Relaxed structures from a DFT study of SiOH adsorbed on Si-terminated Mo5Si3(110)

They can include metastable forms and reference structures, such as a clean host or a free molecule. Learned potentials proposed many of the starting structures, and made any amorphous part.

A slab (HMo30OSi25), relaxed in rev-vdW-DF2 with the first 21 atoms held:
57
Lattice="10.0396 0 0 -0.743 10.012 0 0 0 22.5" pbc="T T F"
Si 9.141 0.834 6
Si 7.344 2.503 6
Si 5.547 4.172 6
Si 3.75 5.84 6
Si 1.953 7.509 6
Si 0.156 9.178 6
Mo 6.842 0.161 7.01
Mo 1.4 1.508 7.01
Mo 3.248 3.498 7.01
Mo 7.846 4.845 7.01
Mo -0.346 6.835 7.01
Mo 4.251 8.183 7.01
Si 4.121 0.834 7.129
Si 0.527 4.172 7.129
Si 6.973 7.509 7.129
Mo 8.93 2.409 8.058
Mo 5.758 2.597 8.058
Mo 5.335 5.746 8.058
Mo 2.164 5.935 8.058
Mo 1.741 9.083 8.058
Mo 8.61 9.272 8.058
Si 0.769 0.842 9.38
Si 7.465 0.814 9.399
Mo 3.234 1.658 9.418
Mo 1.407 3.355 9.426
Si 3.866 4.177 9.38
Si 7.222 4.174 9.375
Mo -0.358 4.994 9.428
Mo 7.852 6.692 9.423
Si 0.277 7.507 9.376
Si 3.646 7.513 9.398
Mo 6.084 8.334 9.443
Mo 5.002 0.016 9.474
Mo 8.924 2.415 10.716
Mo 5.743 2.578 10.719
Mo 5.334 5.761 10.739
Mo 2.158 5.94 10.715
Mo 1.759 9.099 10.719
Mo 8.595 9.271 10.739
Mo 1.399 1.516 11.737
Mo 3.24 3.497 11.738
Mo 7.849 4.865 11.729
Mo -0.364 6.831 11.73
Si 4.077 0.874 11.83
Si 0.527 4.173 11.829
Si 6.982 7.5 11.792
Mo 6.88 0.24 11.888
Mo 4.175 8.137 11.89
Si 5.543 4.163 12.738
Si 0.165 9.183 12.737
Si 9.187 0.853 12.792
Si 7.354 2.568 12.772
Si 3.733 5.792 12.793
Si 1.89 7.495 12.771
Si 4.804 9.512 13.75
O 4.388 9.834 15.311
H 5.571 0.576 15.738

A slab (HMo30OSi25), relaxed in rev-vdW-DF2 with the first 21 atoms held:
57
Lattice="10.0396 0 0 -0.743 10.012 0 0 0 22.5" pbc="T T F"
Si 9.141 0.834 6
Si 7.344 2.503 6
Si 5.547 4.172 6
Si 3.75 5.84 6
Si 1.953 7.509 6
Si 0.156 9.178 6
Mo 6.842 0.161 7.01
Mo 1.4 1.508 7.01
Mo 3.248 3.498 7.01
Mo 7.846 4.845 7.01
Mo -0.346 6.835 7.01
Mo 4.251 8.183 7.01
Si 4.121 0.834 7.129
Si 0.527 4.172 7.129
Si 6.973 7.509 7.129
Mo 8.93 2.409 8.058
Mo 5.758 2.597 8.058
Mo 5.335 5.746 8.058
Mo 2.164 5.935 8.058
Mo 1.741 9.083 8.058
Mo 8.61 9.272 8.058
Mo 4.994 0.016 9.438
Si 0.794 0.843 9.391
Si 7.447 0.812 9.365
Mo 3.244 1.667 9.438
Mo 1.409 3.354 9.424
Si 3.868 4.19 9.379
Si 7.228 4.191 9.391
Mo -0.354 4.991 9.425
Mo 7.868 6.696 9.438
Si 0.298 7.505 9.379
Si 3.633 7.517 9.382
Mo 6.092 8.319 9.438
Mo 8.912 2.39 10.652
Mo 5.739 2.601 10.705
Mo 5.389 5.749 10.745
Mo 2.182 5.955 10.724
Mo 1.74 9.137 10.745
Mo 8.614 9.254 10.706
Mo 6.814 0.128 11.733
Mo 3.283 3.502 11.74
Mo -0.346 6.871 11.74
Mo 4.258 8.19 11.742
Si 4.104 0.856 11.849
Mo 1.369 1.564 11.779
Si 0.602 4.25 11.753
Mo 7.905 4.817 11.78
Si 6.995 7.493 11.849
Si 9.059 0.74 12.792
Si 7.25 2.411 12.791
Si 5.555 4.184 12.792
Si 3.765 5.853 12.77
Si 1.964 7.526 12.771
Si 0.166 9.188 12.792
Si 9.501 3.033 13.417
O -0.209 3.368 15.005
H 0.444 4.072 15.168

A slab (HMo30OSi25), relaxed in rev-vdW-DF2 with the first 21 atoms held:
57
Lattice="10.0396 0 0 -0.743 10.012 0 0 0 22.5" pbc="T T F"
Si 9.141 0.834 6
Si 7.344 2.503 6
Si 5.547 4.172 6
Si 3.75 5.84 6
Si 1.953 7.509 6
Si 0.156 9.178 6
Mo 6.842 0.161 7.01
Mo 1.4 1.508 7.01
Mo 3.248 3.498 7.01
Mo 7.846 4.845 7.01
Mo -0.346 6.835 7.01
Mo 4.251 8.183 7.01
Si 4.121 0.834 7.129
Si 0.527 4.172 7.129
Si 6.973 7.509 7.129
Mo 8.93 2.409 8.058
Mo 5.758 2.597 8.058
Mo 5.335 5.746 8.058
Mo 2.164 5.935 8.058
Mo 1.741 9.083 8.058
Mo 8.61 9.272 8.058
Mo 5.006 0.014 9.413
Si 0.75 0.846 9.384
Si 7.475 0.843 9.381
Mo 3.238 1.65 9.426
Mo 1.407 3.354 9.433
Si 7.233 4.148 9.384
Si 3.879 4.166 9.381
Mo -0.353 4.988 9.433
Mo 7.852 6.689 9.426
Si 0.273 7.514 9.381
Si 3.625 7.508 9.386
Mo 6.089 8.331 9.413
Mo 5.746 2.575 10.748
Mo 5.352 5.777 10.72
Mo 2.144 5.913 10.745
Mo 1.771 9.102 10.72
Mo 8.588 9.259 10.748
Mo 8.928 2.406 10.811
Mo 1.474 1.53 11.716
Mo 3.239 3.478 11.731
Mo 7.862 4.921 11.716
Mo -0.365 6.825 11.731
Mo 6.816 0.133 11.759
Si 4.144 0.827 11.819
Si 0.522 4.166 11.839
Si 6.963 7.532 11.82
Mo 4.247 8.178 11.761
Si 5.541 4.203 12.729
Si 0.187 9.174 12.729
Si 3.749 5.842 12.767
Si 1.954 7.509 12.767
Si 9.277 0.862 12.86
Si 7.362 2.642 12.859
Si 7.309 0.666 14.106
O 7.006 0.342 15.694
H 7.49 0.854 16.363
